Relaxed structures: Fm-3m NaBr(110) on R-3m RbHoSe2(10-14)

3 cells of NaBr(110) on 2 of RbHoSe2(10-14), with [1-10] along [1-210]; the film is strained by +4.7% and +0.3% in the plane and −1.1% along its normal. The learned potential PET-MAD placed the film on the substrate, for up to three pairs of terminations. DFT then relaxed up to 6 Å on each side of the interface, with the rest of the substrate held and the rest of the film rigid, and the same atoms of each slab alone.

The interface (27 Br, 12 Ho, 27 Na, 12 Rb and 24 Se atoms), relaxed in r2SCAN+rVV10:
102
Lattice="4.1762 0 0 0 18.5086 0 0 0 50.4" pbc="T T F"
Se 0.002 2.468 7.585
Rb 2.094 8.978 7.574
Se 0.002 11.722 7.585
Rb 2.094 18.232 7.574
Se 0 6.285 8.034
Se 0 15.54 8.034
Ho 2.086 4.283 8.072
Ho 2.086 13.538 8.072
Se 2.087 4.351 10.832
Se 2.087 13.605 10.832
Rb 0.001 1.654 10.901
Ho 4.174 6.362 10.918
Rb 0.001 10.908 10.901
Ho 4.174 15.616 10.918
Se 2.087 8.289 11.127
Se 2.087 17.543 11.127
Se 0 6.275 13.828
Se 0 15.529 13.828
Rb 2.088 3.6 14.049
Ho 2.088 8.228 14.049
Rb 2.088 12.855 14.049
Ho 2.088 17.482 14.049
Se 0 0.926 14.269
Se 0 10.18 14.269
Se 2.088 8.159 16.915
Se 2.088 17.414 16.915
Ho 0 0.858 17.136
Rb 0 5.485 17.136
Ho 0 10.112 17.136
Rb 0 14.739 17.136
Se 2.088 2.811 17.356
Se 2.088 12.065 17.356
Se 4.174 0.81 20.014
Se 4.175 10.046 19.992
Ho 2.086 2.748 20.233
Ho 2.087 11.994 20.185
Rb 2.087 7.433 20.299
Rb 2.087 16.61 20.322
Se 4.175 13.97 20.418
Se 4.173 4.714 20.459
Se 2.085 11.892 22.948
Se 2.083 2.742 23.125
Ho 4.173 13.769 23.246
Ho 4.171 4.73 23.27
Rb 4.174 18.414 23.287
Rb 4.175 9.486 23.509
Se 2.081 6.658 23.697
Se 2.084 15.649 23.806
Na 2.074 2.215 26.01
Na 4.131 7.192 26.035
Br 4.166 12.687 26.004
Br 4.162 4.391 26.193
Na 4.156 15.658 26.232
Br 4.156 0.083 26.501
Br 2.046 8.212 27.822
Na 2.074 12.346 28.009
Br 2.067 15.254 28.341
Na 2.058 5.283 28.43
Na 2.066 18.166 28.54
Br 2.066 2.51 28.757
Na 4.151 8.707 30.225
Br 4.155 11.802 30.173
Br 4.148 5.713 30.404
Na 4.154 14.987 30.408
Br 4.154 17.973 30.541
Na 4.153 2.516 30.574
Br 2.064 2.573 32.491
Na 2.064 5.658 32.491
Br 2.064 8.742 32.491
Na 2.064 11.827 32.491
Br 2.064 14.912 32.491
Na 2.064 17.997 32.491
Na 4.153 2.573 34.55
Br 4.153 5.658 34.55
Na 4.153 8.742 34.55
Br 4.153 11.827 34.55
Na 4.153 14.912 34.55
Br 4.153 17.997 34.55
Br 2.064 2.573 36.609
Na 2.064 5.658 36.609
Br 2.064 8.742 36.609
Na 2.064 11.827 36.609
Br 2.064 14.912 36.609
Na 2.064 17.997 36.609
Na 4.151 2.572 38.639
Na 4.151 8.742 38.639
Na 4.151 14.911 38.639
Br 4.152 5.656 38.683
Br 4.152 11.826 38.683
Br 4.152 17.996 38.683
Br 2.064 2.571 40.711
Br 2.064 8.74 40.711
Br 2.064 14.91 40.711
Na 2.07 5.659 40.825
Na 2.07 11.829 40.825
Na 2.07 17.998 40.825
Na 4.15 2.576 42.608
Na 4.15 8.745 42.608
Na 4.15 14.915 42.608
Br 4.158 5.654 42.812
Br 4.158 11.823 42.812
Br 4.158 17.993 42.812

The strained slab of Fm-3m NaBr(110) alone (27 Br and 27 Na atoms), relaxed in r2SCAN+rVV10:
54
Lattice="4.1762 0 0 0 18.5086 0 0 0 30.24" pbc="T T F"
Br 4.156 5.676 6.859
Br 4.156 11.846 6.859
Br 4.156 18.015 6.859
Na 4.149 2.594 7.06
Na 4.149 8.764 7.06
Na 4.149 14.933 7.06
Na 2.067 5.677 8.845
Na 2.067 11.847 8.845
Na 2.067 18.016 8.845
Br 2.062 2.594 8.959
Br 2.062 8.763 8.959
Br 2.062 14.933 8.959
Na 4.152 2.593 11.028
Br 4.153 5.679 10.988
Na 4.152 8.763 11.028
Br 4.153 11.848 10.988
Na 4.152 14.932 11.028
Br 4.153 18.018 10.988
Br 2.065 2.595 13.06
Na 2.065 5.68 13.06
Br 2.065 8.765 13.06
Na 2.065 11.85 13.06
Br 2.065 14.934 13.06
Na 2.065 18.019 13.06
Na 4.153 2.595 15.119
Br 4.153 5.68 15.119
Na 4.153 8.765 15.119
Br 4.153 11.85 15.119
Na 4.153 14.934 15.119
Br 4.153 18.019 15.119
Br 2.065 2.595 17.179
Na 2.065 5.68 17.179
Br 2.065 8.765 17.179
Na 2.065 11.85 17.179
Br 2.065 14.934 17.179
Na 2.065 18.019 17.179
Na 4.151 2.594 19.209
Na 4.151 8.764 19.209
Na 4.151 14.934 19.209
Br 4.152 5.679 19.253
Br 4.152 11.848 19.253
Br 4.152 18.018 19.253
Br 2.064 2.593 21.28
Br 2.064 8.763 21.28
Br 2.064 14.932 21.28
Na 2.071 5.681 21.395
Na 2.071 11.851 21.395
Na 2.071 18.021 21.395
Na 4.15 2.598 23.178
Na 4.15 8.768 23.178
Na 4.15 14.937 23.178
Br 4.159 5.676 23.381
Br 4.159 11.846 23.381
Br 4.159 18.015 23.381
